Computed properties of Co12HfTiSi8 (P-6m2)

Co12HfTiSi8 was derived from Co6ZrSi4 (P-6m2; itself a constructed crystal) by replacing Zr by Ti, then replacing 50% of the Ti by Hf in an ordered pattern.

r2SCAN: meta-GGA DFT (VASP), gave the structure
PBEsol: plane-wave DFT (VASP), relaxed for itself
PET-OMat-S: machine-learned potential, relaxed for itself

Computing times, on virtual CPUs of a shared Intel Xeon server
Method | k-points | One run
r2SCAN (VASP) | 6×6×5 | 5.4 min on 16 CPUs
PBEsol (VASP) | 6×6×5 | 2.7 min on 8 CPUs
r2SCAN-L (VASP) | 6×6×5 | 3.4 min on 16 CPUs
r2SCAN+rVV10 (VASP) | 6×6×5 | 10 min on 16 CPUs
PET-OMat-S | n/a | under 1 s on 1 CPU
One run is the wall time to compute the 22-atom cell from scratch, at fixed geometry with those k-points, plus any analysis of its bands, orbitals and charges, which differs between methods.

The properties listed below are for a state with no moment on Co. Optical values are for the mean permittivity over polarisations, from direct transitions, broadened by 0.1 eV or more, and lack excitons, local fields and phonons. They have a k-mesh of their own (8×8×8), which can leave them a few per cent off. Free electrons have Gaussian fillings of 0.2 eV here, and an assumed damping of 0.1 eV. In tests on known metals, the reflectance of orange or red light was typically 5 points off, but up to 30 in coloured ones such as copper and gold.

Property | Method and value
Formation energy (eV/atom) | r2SCAN gives −0.489, PBEsol gives −0.678, PET-OMat-S gives −0.602
Volume per atom (Å³) | r2SCAN gives 11.48, PBEsol gives 11.43, PET-OMat-S gives 11.78
Reflectance at 589 nm (%) | r2SCAN gives 49.1, PBEsol gives 50.2
Refractive index at 589 nm | r2SCAN gives 3.28, PBEsol gives 3.18

It has no band gap in r2SCAN, and the states at the Fermi level are mainly Co d.

At 0 K, PET-OMat-S finds no imaginary vibration at the zone centre.

The crystal is hexagonal (P-6m2). Its primitive cell in extended XYZ format, in Å:
22
Lattice="6.46 0 0 -3.23 5.5945 0 0 0 6.988" pbc="T T T"
Si 0 3.73 0
Si 0 3.73 3.494
Si 4.56 1.097 1.76
Si 4.56 1.097 5.228
Si 1.9 1.097 1.76
Si 1.9 1.097 5.228
Si 3.23 3.401 1.76
Si 3.23 3.401 5.228
Co 1.941 2.609 0
Co 1.941 2.609 3.494
Co 4.519 2.609 0
Co 4.519 2.609 3.494
Co 3.23 0.377 0
Co 3.23 0.377 3.494
Co -1.281 4.469 1.758
Co -1.281 4.469 5.23
Co 1.281 4.469 1.758
Co 1.281 4.469 5.23
Co 0 2.25 1.758
Co 0 2.25 5.23
Hf 0 0 0
Ti 0 0 3.494